Relaxed surfaces of LaZn3In (I4mm)

Miller indices refer to the conventional cell with roughly a = 4.3 Å, c = 11.3 Å. A slab's termination, or an adsorbate's site, needn't be the most stable one. Unless it was free, the lattice is the bulk crystal's, which may come from another functional.

A (103) slab (3 In, 3 La and 9 Zn atoms), relaxed in RPBE with the first 5 atoms held:
15
Lattice="4.5156 0 0 -2.2578 8.7486 0 0 0 22.7849" pbc="T T F"
Zn 0 7.129 10.678
In 0 4.368 10.868
La 2.258 1.748 11.23
Zn 2.258 7.928 11.656
Zn 2.258 5.381 12.107
In 0.005 7.855 7.869
Zn 2.262 1.915 8.05
Zn 0.003 2.892 8.619
La 2.26 5.471 8.676
Zn 0.001 0.244 9.165
Zn -0.005 3.448 13.683
La -0.004 6.855 13.911
In -0.004 0.588 14.005
Zn 2.253 2.026 14.461
Zn 2.252 4.578 14.52

A (103) slab (3 In, 3 La and 9 Zn atoms), relaxed in RPBE with the first 8 atoms held:
15
Lattice="4.5156 0 0 -2.2578 8.7486 0 0 0 22.7849" pbc="T T F"
In 0.005 7.855 6.619
Zn 2.262 1.915 6.8
Zn 0.003 2.892 7.369
La 2.26 5.471 7.426
Zn 0.001 0.244 7.915
Zn 0 7.129 9.428
In 0 4.368 9.618
La 2.258 1.748 9.98
Zn 2.256 8.076 10.34
Zn 2.257 5.527 10.708
Zn -0.004 3.425 12.414
La -0.004 6.871 12.616
In -0.003 0.584 12.783
Zn 2.252 4.583 13.074
Zn 2.254 2.033 13.19

A (103) slab (3 In, 3 La and 9 Zn atoms), relaxed in RPBE with the first 8 atoms held:
15
Lattice="4.5156 0 0 -2.2578 8.7486 0 0 0 22.7849" pbc="T T F"
Zn 2.252 4.578 7.015
Zn 2.253 2.026 7.074
In -0.004 0.588 7.53
La -0.004 6.855 7.624
Zn -0.005 3.448 7.852
Zn 2.258 5.381 9.428
Zn 2.258 7.928 9.879
La 2.258 1.748 10.305
In 0 4.348 10.501
Zn 0.001 7.169 10.966
Zn 0.001 0.189 12.368
Zn 0.003 2.842 12.758
La 2.26 5.443 12.782
Zn 2.261 1.875 13.457
In 0.004 7.822 13.757

A (103) slab with N added as an adsorbate (6 In, 6 La, 1 N and 18 Zn atoms), relaxed in RPBE with the first 16 atoms held:
31
Lattice="9.0312 0 0 -2.2578 8.7486 0 0 0 22.7849" pbc="T T F"
Zn 2.252 4.578 7.015
Zn 6.767 4.578 7.015
Zn 2.253 2.026 7.074
Zn 6.768 2.026 7.074
In -0.004 0.588 7.53
In 4.512 0.588 7.53
La -0.004 6.855 7.624
La 4.512 6.855 7.624
Zn -0.005 3.448 7.852
Zn 4.511 3.448 7.852
Zn 2.258 5.381 9.428
Zn 6.773 5.381 9.428
Zn 2.258 7.928 9.879
Zn 6.773 7.928 9.879
La 2.258 1.748 10.305
La 6.773 1.748 10.305
In 0.005 4.308 10.461
In 4.523 4.421 10.591
Zn -0.002 7.17 11.025
Zn 4.515 7.243 11.02
Zn 2.295 8.652 12.367
Zn 6.686 8.685 12.376
Zn 4.605 2.584 12.593
Zn 0.012 2.517 12.748
La 7.08 5.031 13.193
La 1.938 5.053 13.194
Zn 6.727 1.355 13.41
Zn 2.415 1.67 13.432
N -0.005 4.25 13.802
In 4.517 7.412 13.939
In -0.048 7.801 13.853

A (103) slab with N added as an adsorbate (6 In, 6 La, 1 N and 18 Zn atoms), relaxed in RPBE with the first 16 atoms held:
31
Lattice="9.0312 0 0 -2.2578 8.7486 0 0 0 22.7849" pbc="T T F"
In 0.005 7.855 6.619
In 4.52 7.855 6.619
Zn 2.262 1.915 6.8
Zn 6.777 1.915 6.8
Zn 0.003 2.892 7.369
Zn 4.519 2.892 7.369
La 2.26 5.471 7.426
La 6.775 5.471 7.426
Zn 0.001 0.244 7.915
Zn 4.517 0.244 7.915
Zn 0 7.129 9.428
Zn 4.516 7.129 9.428
In 0 4.368 9.618
In 4.516 4.368 9.618
La 2.258 1.748 9.98
La 6.773 1.748 9.98
Zn 6.772 8.112 10.232
Zn 2.26 8.07 10.338
Zn 6.757 5.525 10.644
Zn 2.253 5.512 10.753
Zn 4.47 3.257 12.299
Zn 0.191 3.435 12.298
In 0.088 0.721 12.618
La -0.176 6.77 12.729
La 4.679 6.916 12.702
N 6.732 6.017 12.761
In 4.397 0.475 12.867
Zn 6.834 4.107 13.094
Zn 2.354 4.615 13.172
Zn 6.723 1.665 13.279
Zn 2.284 2.076 13.33

A (103) slab (6 In, 6 La and 18 Zn atoms), relaxed in RPBE with the first 16 atoms held:
30
Lattice="9.0312 0 0 -2.2578 8.7486 0 0 0 22.7849" pbc="T T F"
In 0.005 7.855 6.619
In 4.52 7.855 6.619
Zn 2.262 1.915 6.8
Zn 6.777 1.915 6.8
Zn 0.003 2.892 7.369
Zn 4.519 2.892 7.369
La 2.26 5.471 7.426
La 6.775 5.471 7.426
Zn 0.001 0.244 7.915
Zn 4.517 0.244 7.915
Zn 0 7.129 9.428
Zn 4.516 7.129 9.428
In 0 4.368 9.618
In 4.516 4.368 9.618
La 2.258 1.748 9.98
La 6.773 1.748 9.98
Zn 2.257 8.088 10.343
Zn 6.774 8.096 10.344
Zn 2.255 5.532 10.709
Zn 6.768 5.55 10.702
Zn 0.004 3.41 12.424
Zn 4.512 3.412 12.422
La 0.001 6.865 12.608
La 4.519 6.871 12.608
In 0.008 0.573 12.802
In 4.515 0.573 12.802
Zn 2.258 4.592 13.076
Zn 6.772 4.574 13.051
Zn 2.262 2.037 13.185
Zn 6.779 2.022 13.187
